Relaxed point defects in Zn4As2O9 (P21/c)

Each is one defect in a periodic cell, named by the atoms that it adds and removes. Nearby atoms may have rearranged, and its site needn't be the most stable one. Unless it was free, the lattice is the bulk crystal's, which may come from another functional.

As in place of one O atom (As17O71Zn32, charge +4, atomic moments summing to 0.8 μB), loosely relaxed in r2SCAN:
120
Lattice="5.3488 0 -8.9309 9.7979 -8.1839 0.0023 -9.7979 -8.1839 -0.0023" pbc="T T T"
O 0.331 -6.87 -8.857
O 10.129 -6.739 -8.885
Zn 5.385 -6.626 -8.923
Zn -0.959 -5.49 -8.893
Zn 8.561 -5.583 -8.751
Zn 2.196 -6.187 -8.586
Zn 11.964 -6.093 -8.533
O 3.794 -2.659 -8.15
O 4.09 -13.639 -8.007
O 3.89 -10.888 -7.986
O 1.387 -4.365 -8.032
O 1.615 -12.461 -7.87
O 4.081 -5.376 -7.927
O -2.582 -9.783 -7.845
O 7.451 -9.613 -7.713
O -4.847 -8.151 -7.732
O 4.884 -8.203 -7.696
O 7.236 -6.726 -7.709
Zn 10.425 -8.357 -7.622
Zn 0.629 -8.461 -7.502
O 8.773 -4.221 -7.195
O 8.306 -12.86 -7.123
O 12.139 -7.685 -7.057
As 4.141 -3.931 -7.076
As 4.202 -12.257 -7.038
O 2.311 -7.649 -7.028
As -2.406 -8.357 -6.881
As 7.504 -8.119 -6.823
As 6.915 -13.726 -6.506
As 0.574 -12.305 -6.54
O 5.889 -12.153 -6.521
As 3.854 -16.275 -6.416
Zn 7.936 -11.059 -6.44
As 3.835 -8.021 -6.376
As 1.087 -4.158 -6.381
O -0.789 -8.399 -6.212
O 9.114 -8.149 -6.198
O 5.543 -3.649 -6.193
O 10.08 -10.894 -6.082
O 2.833 -3.914 -5.851
O 0.819 -10.784 -5.837
Zn 7.417 -4.197 -5.827
O 3.3 -12.288 -5.623
O 0.789 -13.598 -5.462
O -3.337 -8.483 -5.453
O 6.482 -8.19 -5.49
O 0.775 -5.541 -5.506
O 3.885 -1.34 -5.497
O 4.218 -14.989 -5.354
O 3.891 -9.375 -5.351
O 4.2 -6.659 -5.381
Zn -3.964 -10.199 -4.757
O -2.466 -5.63 -4.803
Zn -0.568 -9.687 -4.664
Zn 9.302 -9.448 -4.652
O 7.635 -10.556 -4.581
O -2.1 -10.864 -4.491
Zn 2.581 -10.706 -4.502
Zn 2.788 -13.873 -4.417
Zn 5.767 -9.748 -4.424
O 7.522 -5.458 -4.353
Zn 5.957 -6.565 -4.33
Zn -3.969 -6.841 -4.165
Zn 2.849 -5.819 -4.224
Zn 2.846 -2.411 -4.153
Zn -0.512 -6.156 -4.109
Zn 9.392 -6.125 -4.057
O 1.21 -1.382 -3.726
O 1.12 -9.639 -3.581
O -1.12 -7.952 -3.476
O 8.731 -7.925 -3.457
O 1.556 -15.062 -3.38
O 4.582 -10.949 -3.44
O 1.453 -6.908 -3.42
O 4.66 -2.864 -3.39
O 2.154 -4.147 -3.327
O 2.142 -12.321 -3.192
O 4.567 -13.802 -3.084
Zn -1.966 -12.093 -3.007
O 4.605 -5.67 -3.011
Zn -1.926 -3.365 -2.97
O 6.061 -8.196 -2.885
O -3.696 -8.165 -2.723
O -0.455 -4.6 -2.734
As 1.577 -0.165 -2.56
As 1.505 -8.351 -2.545
As 4.826 -12.271 -2.421
O -0.373 -12.972 -2.302
As 4.842 -4.152 -2.283
As 7.658 -8.254 -2.196
As -2.08 -8.199 -2.098
O -6.719 -8.924 -2.005
O 3.059 -8.746 -1.971
As 1.068 -4.25 -2.012
As 1.19 -12.48 -1.806
O -3.365 -4.001 -1.807
O -3.37 -12.234 -1.648
O 7.907 -9.836 -1.619
Zn 4.732 -7.92 -1.456
O -1.867 -9.728 -1.387
Zn -5.064 -8.162 -1.353
O 0.514 -8.25 -1.181
O 10.331 -8.263 -1.226
O 1.113 -2.793 -1.164
O 3.834 -12.068 -1.042
O 7.741 -7.036 -1.033
O -1.917 -6.891 -1.031
O 3.748 -3.979 -1.007
O 1.225 -11.034 -0.897
O 1.416 -5.489 -0.911
O 1.574 -13.759 -0.702
Zn 3.146 -10.224 -0.552
Zn -0.152 -14.803 -0.286
Zn 6.483 -10.823 -0.261
Zn -6.678 -10.398 -0.338
O 5.014 -9.584 -0.17
Zn -3.226 -10.816 -0.141
Zn -0.165 -9.801 -0.098
O -4.811 -9.706 -0.053
Zn -0.017 -1.621 -0.007

As in place of one Zn atom (As17O72Zn31, charge +3), loosely relaxed in r2SCAN:
120
Lattice="5.3488 0 -8.9309 9.7979 -8.1839 0.0023 -9.7979 -8.1839 -0.0023" pbc="T T T"
Zn 5.445 -14.764 -8.891
O 10.197 -6.808 -8.873
Zn 5.335 -9.814 -8.812
Zn 5.519 -6.558 -8.784
Zn 8.64 -5.706 -8.804
Zn 8.254 -2.634 -8.824
Zn -1.28 -5.5 -8.738
Zn 12.051 -6.102 -8.566
Zn 2.273 -6.107 -8.439
O 3.769 -2.682 -8.095
O 1.531 -12.434 -8.025
O 3.809 -10.855 -8.036
O 4.168 -13.552 -7.901
O -2.434 -9.453 -7.864
O 7.261 -9.496 -7.89
O 4.201 -5.389 -7.877
O 1.518 -4.37 -7.948
O -4.91 -8.171 -7.749
O 4.83 -8.164 -7.732
Zn 10.452 -8.387 -7.538
O 7.27 -6.685 -7.522
O -2.51 -6.645 -7.535
O 8.705 -4.085 -7.359
O 8.765 -12.369 -7.206
Zn 0.774 -8.925 -7.179
O 2.253 -7.708 -7.101
As 4.188 -12.139 -6.971
O 12.119 -7.579 -7.006
As 4.204 -3.927 -7.022
As 7.471 -8.208 -6.794
As -2.292 -8.148 -6.799
As 0.533 -12.228 -6.673
As 0.57 -4.116 -6.554
O 5.742 -3.473 -6.461
As 3.847 -16.213 -6.41
As 3.794 -8.063 -6.397
O 5.687 -11.679 -6.322
O 9.073 -8.305 -6.168
O 0.732 -10.63 -6.095
O -0.695 -8.227 -6.13
Zn 7.383 -4.335 -5.914
O 0.814 -2.592 -5.855
Zn 7.401 -12.422 -5.836
O 3.076 -12.248 -5.693
O 3.181 -4.07 -5.684
O 0.589 -13.473 -5.565
O 3.805 -9.485 -5.491
O 6.434 -8.362 -5.462
O 0.755 -5.421 -5.49
O 3.876 -1.284 -5.518
O -3.312 -8.345 -5.448
O 4.259 -14.95 -5.34
O 4.135 -6.783 -5.342
Zn -4.007 -10.183 -4.925
Zn 5.82 -10.147 -4.784
O -2.139 -10.883 -4.622
Zn 9.27 -9.681 -4.648
Zn -0.684 -9.649 -4.608
O 7.701 -10.824 -4.528
Zn 2.634 -2.5 -4.512
Zn 2.9 -13.809 -4.394
Zn 2.644 -10.68 -4.405
Zn 2.734 -5.653 -4.424
O 7.448 -5.556 -4.442
O -2.328 -5.505 -4.384
Zn -3.838 -6.698 -4.257
Zn 5.879 -6.687 -4.279
Zn -0.478 -6.197 -4.141
Zn 9.331 -6.177 -4.125
O 1.09 -9.594 -3.659
O 1.278 -1.372 -3.562
O 1.532 -14.996 -3.541
O -1.318 -7.97 -3.503
O 1.435 -6.908 -3.489
O 4.578 -10.881 -3.393
O 8.81 -7.992 -3.417
O 4.597 -2.717 -3.44
O 2.146 -12.257 -3.254
Zn -2.094 -12.14 -3.167
O 2.165 -4.075 -3.219
O 4.589 -13.715 -3.127
O 4.519 -5.57 -3.138
Zn -2.045 -3.915 -3.081
O 6.127 -8.061 -2.757
O -0.411 -12.848 -2.569
As 1.455 -8.323 -2.571
As -8.195 -8.206 -2.604
O -3.786 -8.078 -2.468
O -0.39 -4.719 -2.518
As 4.783 -12.219 -2.356
As 4.743 -4.06 -2.414
O -6.444 -8.494 -2.207
As 7.726 -8.133 -2.111
As 1.091 -12.38 -1.938
As -1.844 -8.158 -1.914
As 1.122 -4.278 -1.906
O -3.44 -12.192 -1.795
O 2.918 -8.705 -1.817
O -3.42 -3.952 -1.724
O -1.899 -9.739 -1.367
O 7.955 -9.646 -1.385
Zn 4.736 -8.09 -1.402
O 0.233 -8.202 -1.343
As -5.037 -8.137 -1.295
O -9.005 -8.182 -1.148
O 3.768 -12.102 -1.001
O 1.143 -10.95 -1.026
O -1.943 -6.79 -0.96
O 7.937 -6.837 -1.038
O 3.81 -3.944 -1.001
O 1.487 -13.656 -0.876
O 1.566 -5.589 -0.896
O 1.121 -2.911 -0.882
Zn -3.134 -10.922 -0.306
Zn 3.11 -10.321 -0.33
O -5.087 -6.799 -0.267
Zn 6.528 -10.801 -0.204
O -4.792 -9.483 -0.214
O 4.981 -9.64 -0.084
Zn -0.165 -1.556 -0.106

As in place of one Zn atom (As17O72Zn31, charge +1), loosely relaxed in r2SCAN:
120
Lattice="5.3488 0 -8.9309 9.7979 -8.1839 0.0023 -9.7979 -8.1839 -0.0023" pbc="T T T"
Zn 5.433 -14.788 -8.877
Zn 5.311 -9.798 -8.899
O 0.441 -6.787 -8.922
O 10.143 -6.757 -8.856
Zn 5.506 -6.58 -8.848
Zn 8.621 -5.575 -8.759
Zn -1.184 -5.598 -8.725
Zn 12.003 -6.057 -8.562
Zn 2.336 -6.131 -8.432
O 1.562 -12.411 -7.996
O 3.792 -10.835 -8.044
O 3.752 -2.675 -8.047
O 4.17 -13.55 -7.908
O -2.477 -9.524 -7.863
O 7.275 -9.512 -7.9
O 1.575 -4.347 -7.949
O 4.235 -5.373 -7.839
O -4.964 -8.177 -7.698
O 4.884 -8.184 -7.69
O -2.545 -6.701 -7.561
O 7.235 -6.681 -7.562
Zn 10.426 -8.358 -7.55
Zn 0.742 -8.809 -7.335
O 8.744 -4.167 -7.281
O 8.774 -12.429 -7.226
As 4.176 -12.124 -6.994
O 2.311 -7.713 -7.03
O 12.074 -7.537 -6.963
As 4.201 -3.921 -6.977
As -2.317 -8.204 -6.819
As 7.44 -8.196 -6.836
As 0.55 -12.21 -6.648
As 0.582 -4.131 -6.588
As 3.794 -16.208 -6.367
O 5.697 -11.681 -6.383
As 3.846 -8.072 -6.359
O 5.723 -3.451 -6.385
O 9.045 -8.266 -6.196
O -0.71 -8.238 -6.18
O 0.734 -10.585 -6.14
Zn 7.377 -12.477 -5.886
Zn 7.41 -4.26 -5.887
O 0.772 -2.588 -5.929
O 3.125 -12.245 -5.668
O 3.171 -4.056 -5.645
O 0.698 -13.409 -5.464
O 6.461 -8.365 -5.463
O 0.784 -5.418 -5.505
O 3.795 -1.268 -5.461
O 3.869 -9.492 -5.444
O -3.312 -8.373 -5.444
O 4.234 -14.952 -5.301
O 4.2 -6.78 -5.312
Zn -3.99 -10.177 -4.879
Zn 5.803 -10.162 -4.825
Zn -0.591 -9.656 -4.659
Zn 9.129 -9.674 -4.73
O -2.09 -10.855 -4.571
O 7.643 -10.881 -4.569
Zn 2.494 -2.47 -4.524
Zn 2.795 -13.872 -4.407
Zn 2.705 -10.711 -4.361
Zn 2.809 -5.639 -4.389
O -2.308 -5.541 -4.424
O 7.475 -5.514 -4.423
Zn 5.929 -6.674 -4.259
Zn -3.824 -6.727 -4.238
Zn -0.425 -6.207 -4.175
Zn 9.351 -6.202 -4.118
O 1.166 -9.637 -3.658
O 0.975 -1.476 -3.644
O 1.5 -15.158 -3.497
O -1.045 -7.975 -3.48
O 8.655 -7.974 -3.467
O 1.562 -6.929 -3.5
O 4.605 -10.919 -3.392
O 4.622 -2.675 -3.435
O 2.188 -12.324 -3.221
O 2.172 -4.049 -3.218
O 4.613 -13.74 -3.112
Zn -2.035 -12.125 -3.118
O 4.56 -5.513 -3.099
Zn -2.051 -3.956 -3.113
O 6.062 -8.045 -2.753
As 1.539 -8.348 -2.586
O -0.381 -4.75 -2.587
As 1.392 -0.218 -2.571
O -0.374 -12.9 -2.524
O -3.519 -7.961 -2.535
As 4.773 -3.994 -2.387
As 4.804 -12.249 -2.35
As 7.664 -8.126 -2.098
As -1.854 -8.122 -1.995
As 1.138 -12.453 -1.901
O -6.985 -9.039 -1.907
O 3.025 -8.807 -1.908
As 1.099 -4.262 -1.928
O -3.411 -12.12 -1.762
O -3.392 -3.979 -1.724
O -1.771 -9.687 -1.361
O 7.84 -9.648 -1.374
Zn 4.716 -8.036 -1.373
As -5.107 -7.891 -1.399
O 0.451 -8.217 -1.283
O 10.176 -8.187 -1.228
O 3.804 -12.126 -0.984
O 1.175 -11.029 -0.986
O 7.828 -6.82 -1.03
O 3.814 -3.832 -0.988
O 1.548 -13.738 -0.859
O -1.762 -6.814 -0.922
O 1.571 -5.543 -0.904
O 1.008 -2.894 -0.934
Zn -6.875 -10.359 -0.424
Zn 3.115 -10.331 -0.353
Zn -3.177 -10.763 -0.313
O -4.728 -9.378 -0.315
Zn 6.508 -10.805 -0.197
O 4.974 -9.625 -0.07
Zn -0.234 -1.57 -0.069

As in place of one Zn atom (As17O72Zn31, charge +2, atomic moments summing to 0.8 μB), loosely relaxed in r2SCAN:
120
Lattice="5.3488 0 -8.9309 9.7979 -8.1839 0.0023 -9.7979 -8.1839 -0.0023" pbc="T T T"
Zn 5.438 -14.772 -8.871
Zn 5.317 -9.808 -8.876
O 10.16 -6.76 -8.874
Zn 5.511 -6.579 -8.833
Zn 8.626 -5.598 -8.765
Zn -1.235 -5.549 -8.729
Zn 12.025 -6.069 -8.575
Zn 2.306 -6.127 -8.442
O 3.747 -2.691 -8.067
O 1.562 -12.423 -8.001
O 3.8 -10.838 -8.04
O 4.176 -13.546 -7.904
O 7.27 -9.514 -7.899
O 4.217 -5.39 -7.86
O 1.548 -4.365 -7.942
O -2.464 -9.523 -7.848
O -4.953 -8.173 -7.716
O 4.862 -8.18 -7.71
Zn 10.428 -8.352 -7.557
O -2.526 -6.692 -7.562
O 7.246 -6.694 -7.559
O 8.747 -4.175 -7.291
O 8.772 -12.406 -7.209
Zn 0.781 -8.899 -7.243
O 2.289 -7.714 -7.058
As 4.193 -12.124 -6.986
O 12.086 -7.543 -6.982
As 4.199 -3.936 -6.997
As -2.301 -8.191 -6.816
As 7.455 -8.207 -6.825
As 0.55 -12.233 -6.651
As 0.578 -4.134 -6.565
As 3.806 -16.205 -6.383
O 5.708 -11.674 -6.368
As 3.83 -8.07 -6.375
O 5.72 -3.457 -6.415
O 9.058 -8.281 -6.185
O -0.698 -8.249 -6.167
O 0.741 -10.62 -6.105
Zn 7.397 -4.273 -5.907
O 0.794 -2.601 -5.878
Zn 7.4 -12.436 -5.847
O 3.12 -12.233 -5.679
O 3.174 -4.075 -5.661
O 0.708 -13.451 -5.491
O 3.849 -9.487 -5.455
O -3.31 -8.357 -5.452
O 6.452 -8.365 -5.467
O 0.77 -5.43 -5.493
O 3.819 -1.267 -5.477
O 4.234 -14.943 -5.316
O 4.174 -6.781 -5.325
Zn -4.003 -10.17 -4.9
Zn 5.815 -10.159 -4.813
Zn 9.206 -9.671 -4.689
O -2.12 -10.863 -4.59
Zn -0.628 -9.665 -4.64
O 7.68 -10.845 -4.54
Zn 2.547 -2.497 -4.535
Zn 2.798 -13.837 -4.443
Zn 2.686 -10.697 -4.374
Zn 2.777 -5.656 -4.398
O -2.32 -5.519 -4.399
O 7.464 -5.531 -4.446
Zn -3.835 -6.701 -4.267
Zn 5.907 -6.672 -4.279
Zn -0.447 -6.206 -4.154
Zn 9.339 -6.191 -4.144
O 1.136 -9.613 -3.664
O 1.128 -1.424 -3.592
O 1.536 -15.086 -3.484
O -1.159 -7.977 -3.495
O 1.508 -6.915 -3.477
O 4.61 -10.955 -3.41
O 8.732 -7.981 -3.442
O 4.604 -2.673 -3.433
O 2.18 -12.298 -3.235
O 2.173 -4.064 -3.22
O 4.581 -13.787 -3.072
Zn -2.063 -12.14 -3.148
O 4.537 -5.527 -3.114
Zn -2.057 -3.93 -3.09
O 6.087 -8.043 -2.765
O -0.386 -12.883 -2.561
As 1.508 -8.341 -2.576
O -0.389 -4.733 -2.56
As 1.47 -0.124 -2.557
O -3.618 -8.034 -2.54
As 4.757 -4.01 -2.403
As 4.79 -12.272 -2.345
As 7.684 -8.126 -2.107
As -1.88 -8.149 -1.974
As 1.117 -12.428 -1.924
O 2.995 -8.781 -1.894
As 1.103 -4.254 -1.924
O -3.425 -12.149 -1.782
O -6.802 -8.841 -1.828
O -3.408 -3.992 -1.713
O -1.818 -9.719 -1.37
O 7.876 -9.644 -1.382
As -5.06 -8.01 -1.358
Zn 4.723 -8.046 -1.389
O 0.366 -8.211 -1.305
O 10.309 -8.19 -1.181
O 3.787 -12.113 -0.985
O 1.158 -10.998 -1.015
O 7.873 -6.823 -1.038
O 3.815 -3.834 -0.992
O 1.054 -2.845 -0.973
O 1.518 -13.704 -0.866
O -1.844 -6.818 -0.943
O 1.562 -5.523 -0.88
Zn -6.871 -10.403 -0.355
Zn 3.112 -10.322 -0.352
Zn -3.154 -10.845 -0.305
O -4.726 -9.411 -0.261
Zn 6.504 -10.808 -0.207
O 4.977 -9.623 -0.078
O -4.985 -6.773 -0.118
Zn -0.23 -1.571 -0.069
